Relaxed structures: amorphous SiO2/HfO2 with an oxide layer of 50% Mg and 50% Ta

Each slab has the added oxide between SiO2 below and HfO2 above. Learned potentials melted, quenched and relaxed it. DFT then relaxed only its middle, for up to 12 steps.

A slab (Hf24Mg4O110Si24Ta4), relaxed in r2SCAN:
166
Lattice="10.5 0 0 0 10.5 0 0 0 29" pbc="T T F"
O 7.487 4.775 5.303
O 4.785 4.361 5.412
O 6.222 2.207 5.575
O 9.976 4.324 5.736
O 2.153 3.563 5.772
O 9.567 6.902 5.768
Si 6.265 3.812 5.861
O 1.538 8.068 5.988
O 0.274 1.742 6.062
Si 8.825 5.439 6.066
O 6.051 10.086 6.135
O 8.296 1.01 6.229
O 9.984 9.557 6.157
Si 0.625 3.317 6.306
Si 3.409 4.463 6.295
O 2.889 5.972 6.317
O 4.306 8.141 6.392
Si 10.488 8.053 6.506
Si 9.77 0.587 6.649
Si 6.728 1.001 6.559
Si 2.859 7.511 6.757
Si 5.507 8.925 7.138
O 6.395 3.799 7.482
O 8.242 5.737 7.552
O 6.797 7.999 7.576
O 3.838 4.085 7.829
O 0.604 3.731 7.86
O 6.477 1.127 8.187
O 0.049 7.833 8.158
O 9.853 0.628 8.256
O 2.609 7.785 8.34
Si 7.15 6.618 8.369
Si 5.287 4.387 8.491
O 4.895 9.647 8.457
O 5.663 5.964 8.557
Si 1.274 8.233 9.206
Si 5.637 0.279 9.357
Si 0.997 3.704 9.408
Si 0.298 0.77 9.558
O 1.271 2.084 9.609
O 1.114 9.84 9.63
O 7.897 6.274 9.805
O 5.049 3.737 9.937
O 2.34 4.429 9.926
O 10.284 4.606 10.042
O 6.78 10.133 10.313
O 4.485 0.879 10.366
Si 8.755 5.042 10.491
O 8.121 3.5 10.571
O 1.337 7.381 10.587
O 9.769 1.24 10.72
Si 3.686 4.108 10.773
Si 8.831 2.329 11.467
O 4.111 5.439 11.539
O 3.328 2.861 11.71
O 8.881 9.425 11.743
Si 7.496 10.269 11.75
Si 3.98 1.392 11.859
O 8.807 5.582 11.99
O 7.742 1.338 12.125
Si 1.49 7.216 12.213
O 2.827 0.542 12.705
O 9.662 3.001 12.725
O 5.232 1.486 12.844
O 0.985 5.798 12.837
O 3.022 7.393 12.762
O 0.576 8.378 12.844
Si 4.226 6.295 12.885
O 6.631 9.71 13
O 5.666 6.96 13.111
Si 9.626 9.021 13.137
Hf 9.841 4.915 13.459
O 8.689 7.958 13.923
O 4.065 5.236 14.135
O 9.927 10.262 14.126
Si 2.404 0.689 14.296
Hf 6.734 8.039 14.34
Mg 9.911 1.738 14.393
Hf 5.662 0.467 14.466
O 8.136 5.349 14.558
O 1.373 1.876 14.677
O 5.005 9.179 14.839
O 7.872 2.285 15.048
O 2.092 9.783 15.047
O 3.78 1.174 15.106
O 9.997 3.841 15.329
O 7.401 10.071 15.485
Mg 0.337 9.318 15.727
Ta 7.982 4.061 15.851
O 6.139 4.455 16.026
Ta 4.25 5.211 16.012
Mg 3.514 8.765 15.991
Mg 1.236 3.289 16.151
O 3.413 6.811 16.238
O 6.502 7.205 16.18
O 9.787 1.182 16.442
O 10.483 7.407 16.359
O 5.828 1.39 16.473
O 3.232 3.682 16.454
Ta 7.742 1.012 16.599
Hf 3.871 1.571 17.148
O 0.749 4.72 17.641
O 8.448 5.142 17.576
O 4.056 10.119 17.559
O 7.842 2.738 17.741
O 1.032 9.74 17.735
Ta 10.187 6.395 17.812
Hf 6.748 6.495 17.916
O 1.666 2.126 18.038
O 4.954 5.497 17.98
O 8.399 10.486 18.102
Hf 10.454 0.825 18.273
O 8.6 7.421 18.549
O 4.674 2.43 18.737
O 6.241 8.049 19.034
O 0.694 7.154 19.125
Hf 1.144 3.733 19.345
O 3.306 7.936 19.279
Hf 8.41 3.765 19.386
Hf 4.728 4.18 19.449
Hf 4.632 9.363 19.37
O 9.986 2.436 19.512
Hf 1.59 8.869 19.489
Hf 8.043 9.137 19.512
O 2.869 4.69 19.901
O 6.668 4.864 19.853
O 9.955 4.962 19.874
O 10.049 10.028 19.942
O 6.466 10.332 20.001
O 2.945 10.398 20.018
O 1.245 3.786 21.586
O 4.748 3.783 21.585
O 8.243 3.785 21.584
O 1.25 9.036 21.59
O 4.743 9.034 21.584
O 8.245 9.034 21.587
O 1.245 1.063 21.782
O 4.743 1.062 21.783
O 8.245 1.061 21.781
O 1.246 6.314 21.781
O 4.746 6.311 21.779
O 8.246 6.313 21.781
Hf 2.995 5.199 22.067
Hf 6.494 5.199 22.067
Hf 9.995 5.201 22.068
Hf 2.994 10.449 22.072
Hf 6.493 10.449 22.069
Hf 9.995 10.45 22.071
Hf 1.245 2.537 23.171
Hf 4.745 2.537 23.172
Hf 8.244 2.537 23.169
Hf 1.247 7.785 23.173
Hf 4.746 7.786 23.169
Hf 8.246 7.786 23.172
O 2.996 3.832 23.543
O 6.495 3.833 23.545
O 9.992 3.833 23.542
O 2.998 9.081 23.549
O 6.492 9.082 23.543
O 9.994 9.082 23.547
O 2.993 1.39 23.598
O 6.495 1.391 23.593
O 9.994 1.391 23.596
O 2.997 6.638 23.594
O 6.496 6.64 23.593
O 9.996 6.64 23.595

A slab (Hf24Mg4O110Si24Ta4), relaxed in r2SCAN:
166
Lattice="10.5 0 0 0 10.5 0 0 0 29" pbc="T T F"
O 8.751 1.072 5.194
O 0.899 1.515 5.311
O 9.747 3.645 5.401
O 7.981 8.925 5.471
O 6.188 0.344 5.671
O 3.649 1.097 5.726
O 9.071 6.394 5.678
Si 9.928 2.061 5.781
Si 7.746 10.481 5.911
O 7.373 4.471 6.05
Si 8.949 4.845 6.183
Si 2.13 1.106 6.309
Si 8.864 7.868 6.353
O 10.311 8.581 6.432
Si 5.07 1.144 6.524
O 5.533 2.681 6.69
O 1.906 10.106 6.886
Si 6.373 3.944 7.201
O 9.815 1.931 7.41
O 2.064 2.247 7.442
O 8.029 0.079 7.517
O 5.334 5.141 7.542
Si 0.784 9.171 7.569
O 9.45 4.824 7.74
O 8.181 7.773 7.838
O 4.922 0.519 8.024
Si 9.256 0.728 8.349
O 1.421 7.861 8.254
O 7.304 3.575 8.494
O 10.433 10.126 8.581
O 3.167 4.187 8.691
Si 4.35 5.271 8.81
Si 2.384 2.801 8.906
O 3.718 6.763 8.889
Si 8.485 4.549 9.035
O 3.132 9.463 9.113
Si 2.677 7.932 9.262
Si 4.083 0.238 9.359
O 3.292 1.641 9.696
O 1.065 3.031 9.736
O 7.731 5.875 9.69
Mg 8.467 7.967 9.687
O 8.849 1.242 9.805
O 5.252 5.078 10.161
O 9.193 3.853 10.304
O 4.986 10.136 10.557
Si 6.514 6.011 10.806
O 6.217 7.639 10.763
O 2.268 7.742 10.812
O 7.565 9.821 10.82
Si 0.194 3.722 10.874
O 0.681 5.242 11.127
O 9.589 7.431 11.148
Si 7.941 0.986 11.153
O 6.624 1.896 11.192
Si 6.122 9.23 11.231
Mg 5.844 3.547 11.601
Si 10.347 6.367 11.993
O 6.719 5.226 12.144
O 0.387 2.806 12.202
O 3.394 5.818 12.234
Si 2.571 7.228 12.283
O 8.719 1.049 12.527
O 5.856 9.326 12.818
O 1.117 6.971 12.997
O 3.421 8.286 13.136
O 4.561 3.593 13.181
O 9.603 5.57 13.207
Si 3.46 4.741 13.43
Si 1.082 2.807 13.653
O 1.983 4.157 13.735
O 2.1 1.507 13.873
Si 4.767 8.808 13.875
Mg 8.947 1.665 14.27
O 5.51 7.537 14.587
Mg 5.514 3.004 14.745
O 10.483 2.925 14.829
O 3.729 5.578 14.805
Hf 10.498 5.994 14.904
O 4.289 9.993 14.861
O 7.486 2.847 15.124
O 10.387 7.885 15.314
Ta 2.805 0.68 15.427
Si 5.033 6.267 15.436
O 9.355 0.227 15.501
O 6.031 4.988 15.652
O 1.619 9.836 15.856
O 4.48 1.968 16.039
O 8.793 5.62 15.972
O 1.084 5.109 16.349
Ta 7.703 4.19 16.373
Ta 10.179 9.4 16.373
O 1.811 1.815 16.518
O 4.683 6.926 16.877
Hf 0.893 3.374 17.148
O 8.61 8.554 17.216
O 9.249 3.365 17.394
O 6.699 3.433 17.948
Hf 4.638 2.159 18.023
O 3.033 3.423 18.06
O 0.546 9.024 18.209
O 3.515 0.613 18.323
O 9.772 0.749 18.3
O 6.618 5.987 18.413
O 6.548 0.943 18.525
Hf 8.292 1.987 18.677
O 3.014 6.021 18.659
O 10.05 6.477 18.749
Ta 4.786 7.071 18.726
Hf 8.168 7.42 18.699
Hf 1.452 7.407 19.071
O 3.438 8.408 19.093
O 6.13 8.425 19.079
O 0.874 3.726 19.257
O 4.814 3.474 19.847
Hf 2.889 4.407 19.787
Hf 6.548 4.595 19.937
Hf 10.226 10.078 19.904
O 8.368 3.545 20.009
O 8.498 8.887 19.995
Hf 6.679 10.118 20.03
Hf 2.978 10.192 19.992
Hf 9.963 4.914 20.067
O 4.945 6.046 20.401
O 1.334 0.808 20.457
O 8.345 0.857 20.476
O 1.314 5.896 20.541
O 8.192 6.031 20.491
O 1.301 8.72 20.503
O 4.836 0.391 20.558
O 3.069 4.804 22.136
O 6.57 4.805 22.134
O 10.077 4.811 22.139
O 3.071 10.056 22.131
O 6.575 10.054 22.132
O 10.07 10.06 22.134
O 3.072 2.082 22.328
O 6.574 2.081 22.328
O 10.072 2.088 22.325
O 3.072 7.33 22.33
O 6.574 7.331 22.328
O 10.074 7.337 22.327
Hf 1.32 0.97 22.614
Hf 4.822 0.968 22.615
Hf 8.324 0.969 22.617
Hf 1.322 6.218 22.622
Hf 4.822 6.217 22.619
Hf 8.324 6.22 22.618
Hf 3.071 3.553 23.719
Hf 6.573 3.552 23.717
Hf 10.073 3.554 23.72
Hf 3.073 8.804 23.716
Hf 6.574 8.804 23.717
Hf 10.073 8.807 23.718
O 1.321 2.405 24.143
O 4.823 2.405 24.142
O 8.324 2.405 24.145
O 1.323 4.848 24.098
O 4.821 4.846 24.092
O 8.32 4.846 24.089
O 1.323 7.658 24.146
O 4.823 7.656 24.142
O 8.324 7.655 24.145
O 1.321 10.099 24.086
O 4.822 10.097 24.088
O 8.321 10.097 24.092

A slab (Hf24Mg4O110Si24Ta4), relaxed in r2SCAN:
166
Lattice="10.5 0 0 0 10.5 0 0 0 29" pbc="T T F"
O 8.5 3.417 5.018
O 6.526 1.433 5.536
Si 7.221 2.867 5.937
O 3.839 0.305 6.106
O 5.876 3.805 6.15
Si 9.366 3.855 6.407
Si 5.399 0.698 6.502
O 0.466 3.497 6.627
O 9.153 5.465 6.559
O 6.089 9.77 6.77
O 1.533 9.385 6.957
Si 2.679 0.043 7.254
O 8.234 2.994 7.29
O 3.312 3.668 7.25
O 7.688 7.738 7.348
O 1.906 1.447 7.485
Si 4.943 3.433 7.461
Si 1.785 3.06 7.552
O 5.182 1.82 7.693
Si 8.811 6.591 7.68
O 10.291 7.312 7.873
Si 6.584 8.789 7.937
Si 1.046 8.331 8.136
O 5.672 4.279 8.64
O 2.461 7.602 8.579
O 5.242 8.067 8.56
O 3.459 9.999 8.6
O 8.081 5.749 8.878
O 1.367 3.552 9.049
O 7.314 9.8 8.986
Si 3.756 8.474 9.131
O 0.505 9.265 9.35
Si 5.859 4.18 10.225
O 10.059 5.03 10.254
Si 8.466 5.149 10.316
O 7.457 3.851 10.428
Si 1.048 4.429 10.351
O 2.142 5.577 10.699
O 3.553 8.059 10.702
Si 7.736 9.857 10.662
O 4.83 3.109 10.889
Si 0.356 9.159 10.922
O 5.605 5.6 10.966
O 9.261 9.407 11.095
O 7.576 0.867 11.29
Si 2.469 7.017 11.44
O 0.9 3.304 11.489
O 0.985 7.773 11.499
O 1.375 10.292 11.476
O 8.085 6.114 11.567
O 6.79 8.939 11.611
Si 6.62 5.812 12.248
O 3.197 1.61 12.261
Si 4.436 2.666 12.4
O 8.841 2.81 12.433
Si 1.861 0.765 12.633
Si 7.588 1.766 12.648
Si 10.427 2.935 12.712
O 3.069 6.806 12.913
O 5.884 1.973 12.965
O 0.497 1.481 13.138
O 6.674 4.496 13.126
O 6.081 6.996 13.17
Si 6.363 8.577 13.168
O 4.115 3.756 13.547
O 5.019 9.373 13.572
O 0.312 3.997 13.863
Mg 3.269 8.521 14.018
O 2.281 10.403 13.976
O 7.82 1.185 14.154
O 7.441 8.91 14.353
Mg 3.246 5.546 14.531
Mg 5.899 0.38 14.614
Hf 5.892 3.815 14.848
O 2.123 2.406 15.113
O 2.015 7.465 15.18
Si 2.603 0.877 15.338
Si 0.928 3.521 15.306
O 7.834 3.769 15.358
O 4.163 0.692 15.522
O 1.691 4.901 15.777
O 4.944 5.222 15.761
O 9.654 8.101 15.854
Ta 8.403 2.099 15.987
O 10.209 2.693 15.978
Ta 0.465 6.723 16.037
O 6.053 2.155 16.095
O 5.969 7.607 16.266
Mg 0.152 9.726 16.27
O 9.047 0.224 16.406
O 9.661 5.431 16.365
Ta 7.505 8.614 16.368
O 6.322 10.176 16.45
O 1.816 0.11 16.477
Ta 5.136 0.906 17.449
Hf 5.645 6.056 17.662
O 7.792 7.058 17.735
O 3.529 1.908 17.81
O 0.865 6.99 17.832
O 8.148 2.126 17.858
O 3.829 7.051 18.008
O 7.795 9.451 18.225
O 0.457 1.553 18.348
O 4.13 4.556 18.33
O 7.268 4.631 18.284
Hf 9.12 5.49 18.345
O 0.406 9.549 18.285
O 4.094 9.928 18.252
O 0.568 4.49 18.457
Hf 2.157 0.403 18.596
Hf 2.388 5.603 18.638
Hf 9.262 0.391 18.661
O 5.799 1.755 19.034
O 5.83 6.984 19.508
Hf 4.042 3.038 19.685
Hf 7.461 3.075 19.69
O 9.355 6.974 19.747
Hf 7.506 8.162 19.743
Hf 4.136 8.307 19.656
Hf 0.48 2.952 19.786
Hf 0.53 8.15 19.775
O 2.321 1.794 20.03
O 2.25 7 20.031
O 9.133 1.766 20.114
O 9.168 4.268 20.112
O 2.279 9.513 20.134
O 2.362 4.272 20.213
O 5.753 3.982 20.333
O 5.829 9.369 20.252
O 9.297 9.5 20.26
O 0.53 3.068 21.873
O 4.028 3.06 21.875
O 7.524 3.064 21.878
O 0.529 8.317 21.874
O 4.029 8.312 21.866
O 7.529 8.315 21.87
O 0.53 0.344 22.06
O 4.03 0.339 22.068
O 7.531 0.343 22.063
O 0.528 5.594 22.071
O 4.029 5.586 22.062
O 7.53 5.59 22.065
Hf 2.276 4.475 22.357
Hf 5.779 4.471 22.356
Hf 9.28 4.478 22.358
Hf 2.279 9.726 22.352
Hf 5.781 9.725 22.352
Hf 9.28 9.726 22.353
Hf 4.03 7.059 23.45
Hf 0.531 1.811 23.455
Hf 4.03 1.809 23.459
Hf 7.53 1.809 23.458
Hf 0.53 7.064 23.459
Hf 7.53 7.062 23.453
O 2.276 3.103 23.831
O 5.775 3.104 23.835
O 9.281 3.102 23.829
O 2.281 8.354 23.825
O 5.779 8.354 23.824
O 9.279 8.356 23.826
O 2.278 0.66 23.881
O 5.782 0.662 23.88
O 9.28 0.661 23.881
O 2.281 5.913 23.882
O 5.779 5.913 23.876
O 9.277 5.914 23.887

A slab (Hf24Mg4O110Si24Ta4), relaxed in r2SCAN:
166
Lattice="10.5 0 0 0 10.5 0 0 0 29" pbc="T T F"
O 8.848 3.365 5.347
O 1.021 2.878 5.368
O 9.662 0.844 5.498
O 3.728 3.622 5.533
O 8.934 8.699 5.495
O 1.872 5.429 5.554
O 8.555 5.945 5.577
O 5.6 1.878 5.836
O 6.349 4.383 5.829
Si 10.038 2.383 5.887
Si 2.183 3.877 5.963
Si 7.954 4.515 6.094
O 3.03 7.819 6.182
Si 8.817 10.15 6.23
Si 5.149 3.364 6.281
Si 9.135 7.288 6.296
O 7.244 10.468 6.346
O 4.617 9.996 6.35
Si 1.817 6.752 6.51
O 0.26 7.228 6.474
Si 5.798 0.552 6.726
Si 4.233 8.568 7.016
O 5.679 7.827 7.212
O 10.024 2.492 7.515
O 2.139 3.711 7.584
O 8.171 4.303 7.709
O 8.223 7.359 7.655
O 9.385 9.998 7.731
O 4.959 3.397 7.909
O 2.187 6.271 8.021
O 5.723 0.973 8.308
Si 6.803 7.678 8.38
Si 9.48 3.697 8.457
O 3.749 8.803 8.53
O 1.15 9.013 8.528
O 0.044 4.913 8.56
Si 1.66 4.864 8.616
Si 10.202 9.527 9.012
Si 5.38 2.364 9.088
O 6.797 9.006 9.326
O 6.487 6.419 9.398
Si 2.497 9.047 9.467
O 2.681 0.136 9.888
O 6.725 2.778 9.902
O 9.263 2.975 9.856
O 0.122 0.282 10.028
O 2.124 4.619 10.112
O 9.193 8.769 10.066
O 4.24 2.482 10.268
O 7.985 0.642 10.508
Si 7.801 9.527 10.499
Si 8.057 2.23 10.63
O 2.374 8.084 10.698
Si 1.478 0.67 10.816
Si 6.526 5.753 10.866
O 1.405 2.256 11.066
O 5.322 4.68 11.107
O 8.046 5.22 11.179
Si 1.566 3.804 11.385
Si 4.404 3.451 11.572
O 0.141 4.394 11.873
O 6.157 6.813 12.02
O 7.282 9.234 11.997
O 8.353 2.847 12.136
Si 9.021 4.366 12.177
O 2.96 3.933 12.31
Mg 3.068 8.706 12.3
O 1.785 10.482 12.273
O 4.642 9.793 12.581
O 5.087 2.608 12.777
Si 6.114 9.509 13.111
O 3.708 6.942 13.189
Si 5.352 6.894 13.407
O 8.978 5.062 13.65
O 6.604 0.31 14.014
O 6.026 8.195 14.106
Hf 1.988 0.57 14.181
Ta 5.413 1.718 14.399
O 0.743 1.943 14.412
O 5.337 5.581 14.363
O 1.197 5.371 14.686
Ta 3.171 5.549 14.666
O 1.263 9.484 14.885
O 3.832 0.979 15.065
Ta 9.927 5.287 15.292
O 6.29 2.894 15.435
Mg 9.774 1.748 15.555
O 3.621 4.027 15.629
Mg 10.12 8.916 15.627
O 9.302 7.022 15.701
O 9.202 3.613 15.839
O 3.304 6.862 15.853
O 9.007 0.009 16.001
Mg 6.037 4.746 15.976
O 7.553 5.267 17.367
O 2.326 1.77 17.53
O 4.92 5.274 17.543
O 10.147 5.321 17.457
O 4.819 1.773 17.642
O 10.084 1.797 17.591
O 4.816 8.847 17.631
O 7.649 8.833 17.634
O 10.1 8.757 17.614
O 2.341 8.853 17.63
O 7.655 1.73 17.666
O 2.379 5.305 17.711
Hf 3.467 3.526 17.817
Ta 8.686 0.031 17.888
Hf 8.747 3.514 17.903
Hf 3.458 7.118 17.906
Hf 8.751 7.058 17.869
Hf 3.507 0.069 17.956
Hf 0.936 1.806 19.085
Hf 6.128 1.808 19.126
Hf 0.933 5.299 19.115
Hf 6.128 5.296 19.13
Hf 0.936 8.812 19.122
Hf 6.136 8.776 19.108
O 7.232 0.032 19.333
O 2.01 3.514 19.334
O 7.243 3.579 19.305
O 7.259 7.002 19.275
O 2.021 0.079 19.402
O 1.998 7.078 19.392
O 9.926 0.036 19.476
O 4.702 3.575 19.537
O 9.976 3.599 19.522
O 9.955 6.991 19.52
O 4.715 0.056 19.593
O 4.735 7.025 19.558
O 0.598 1.8 21.22
O 5.851 1.803 21.24
O 0.599 5.295 21.224
O 5.849 5.302 21.239
O 0.599 8.801 21.222
O 5.852 8.797 21.238
O 3.323 1.8 21.427
O 8.57 1.797 21.424
O 3.325 5.296 21.43
O 8.57 5.298 21.417
O 3.326 8.801 21.429
O 8.571 8.796 21.414
Hf 9.687 0.047 21.701
Hf 4.44 0.05 21.721
Hf 4.441 3.547 21.725
Hf 9.688 3.548 21.702
Hf 4.442 7.049 21.722
Hf 9.689 7.047 21.702
Hf 1.847 1.797 22.81
Hf 7.106 1.796 22.821
Hf 1.851 5.295 22.812
Hf 7.106 5.297 22.819
Hf 1.85 8.798 22.809
Hf 7.108 8.795 22.817
O 2.996 0.048 23.242
O 8.254 0.041 23.235
O 0.555 0.053 23.175
O 5.811 0.05 23.193
O 0.556 3.547 23.177
O 2.998 3.545 23.246
O 8.255 3.548 23.235
O 5.812 3.551 23.198
O 0.557 7.048 23.176
O 2.997 7.048 23.239
O 5.811 7.049 23.198
O 8.255 7.047 23.233

A slab (Hf24Mg4O110Si24Ta4), relaxed in r2SCAN:
166
Lattice="10.5 0 0 0 10.5 0 0 0 29" pbc="T T F"
O 0.058 4.29 5.178
O 0.013 8.662 5.17
O 8.322 10.027 5.249
O 9.067 2.102 5.287
O 1.52 6.485 5.421
O 8.272 7.332 5.444
O 2.605 4.09 5.543
O 2.578 8.879 5.51
O 6.614 1.457 5.568
O 8.034 4.657 5.641
Si 9.26 3.594 5.847
Si 9.034 8.709 5.82
Si 8.101 0.973 5.923
Si 1.323 4.971 5.918
Si 1.286 8.006 5.899
O 4.821 10.1 5.934
O 4.25 2.17 6.027
O 4.728 7.453 6.064
Si 5.319 1.043 6.423
O 4.949 4.838 6.366
Si 8.076 6.075 6.447
Si 3.943 8.838 6.36
Si 3.852 3.66 6.456
Si 5.199 6.271 7.07
O 6.773 6.34 7.331
O 9.126 8.83 7.444
O 8.233 0.871 7.546
O 9.481 3.463 7.464
O 1.112 4.947 7.546
O 9.29 6.03 7.529
O 1.049 8.034 7.511
O 3.565 8.89 7.939
O 5.707 0.946 8.014
O 3.523 3.583 8.016
Si 10.117 4.784 8.168
Si 10.39 8.672 8.447
O 4.507 6.543 8.518
Si 7.152 0.854 8.765
O 1.491 1.993 8.793
O 0.147 10.181 8.919
Si 3.85 7.891 9.171
Si 2.883 2.821 9.315
O 10.072 7.646 9.648
O 7.559 2.361 9.719
O 9.742 4.353 9.675
Si 0.768 0.9 9.771
O 7.04 10.293 9.928
O 4.086 2.081 10.045
O 2.456 8.001 10.015
O 4.977 8.322 10.234
Si 9.034 3.03 10.392
O 2.195 3.859 10.373
O 10.029 1.745 10.451
Mg 5.693 2.858 10.678
O 1.742 0.088 10.819
Si 9.809 7.899 11.22
Si 2.083 9.033 11.251
O 8.633 8.977 11.347
Si 7.371 9.951 11.501
O 8.822 3.773 11.846
O 5.733 4.348 11.769
Si 4.853 8.305 11.859
O 0.707 8.413 11.863
Si 1.984 4.062 11.96
O 9.174 6.598 11.99
O 0.704 5.051 12.106
O 3.398 8.993 12.216
O 7.673 0.81 12.312
O 6.139 9.216 12.268
Si 9.648 5.051 12.523
O 4.984 6.83 12.479
O 3.237 4.842 12.571
Si 4.817 5.204 12.724
O 1.601 2.74 12.832
O 9.254 9.693 13.792
O 9.503 5.313 14.093
Mg 8.954 7.221 14.099
Ta 8.428 0.885 14.169
O 9.838 2.071 14.211
O 5.162 4.933 14.325
O 0.327 7.751 14.638
Ta 1.397 2.213 14.687
O 3.149 1.793 14.799
O 2.866 6.56 15.027
O 6.795 1.263 15.098
Mg 0.928 5.921 15.084
O 1.11 0.22 15.425
O 1.407 3.987 15.435
Ta 10.249 9.274 15.513
O 5.586 7.549 15.63
Mg 4.825 2.01 15.719
Ta 4.484 6.095 15.707
O 8.532 8.079 15.795
O 8.906 0.225 15.987
O 3.716 3.346 17.029
Hf 7.144 7.484 17.138
Hf 7.352 0.87 17.234
O 6.127 2.582 17.151
O 5.875 5.541 17.235
O 4.273 0.719 17.253
O 1.196 2.114 17.28
O 8.45 5.658 17.328
O 0.815 6.01 17.31
O 0.637 8.948 17.26
O 3.383 5.982 17.443
O 6.597 9.488 17.429
Hf 1.872 4.127 17.514
Hf 2.245 0.353 17.555
O 8.622 2.582 17.608
Hf 7.334 4.107 17.87
O 3.233 9.065 17.964
Hf 2.047 7.457 18.086
O 8.866 0.278 18.495
O 8.658 7.788 18.543
Hf 4.563 2.432 18.621
O 0.195 4.004 18.722
O 5.611 7.599 18.778
Hf 10.158 2 18.854
Hf 5.05 9.614 18.853
Hf 9.727 5.931 19.005
Hf 4.686 5.808 19.064
Hf 9.903 9.225 19.094
O 0.877 0.217 19.18
O 6.12 0.881 19.209
O 3.086 1.26 19.326
O 5.78 3.997 19.35
O 3.055 4.15 19.396
O 0.66 7.617 19.55
O 8.221 4.561 19.659
O 3.087 6.922 19.794
O 8.921 1.837 20.519
O 0.944 2.318 20.685
O 3.97 9.81 20.691
O 0.655 5.506 20.821
O 8.95 6.64 20.883
O 9.122 9.47 20.938
O 5.533 5.854 20.999
O 6.438 9.228 21.08
Hf 2.041 4.023 21.244
Hf 7.467 0.574 21.348
Hf 2.327 0.677 21.28
Hf 7.025 4.335 21.265
O 6.33 2.413 21.42
Hf 1.933 7.284 21.502
O 1.475 9.253 21.616
O 3.354 2.573 21.771
Hf 7.605 7.757 22.027
Hf 10.024 2.259 22.19
O 8.658 3.754 22.312
O 2.969 5.479 22.251
Hf 9.813 5.567 22.407
Hf 4.813 9.394 22.483
Hf 10.197 9.537 22.649
O 7.535 5.83 22.714
O 3.516 7.807 22.709
O 0.845 0.809 22.801
O 0.621 3.947 22.833
Hf 4.823 6.067 22.814
O 8.847 0.715 22.856
Hf 4.94 2.164 22.853
O 0.396 7.227 22.893
O 3.618 0.456 23.013
O 6.131 0.474 22.973
O 5.901 7.78 23.247
O 5.27 4.114 23.328
O 8.664 8.515 23.42
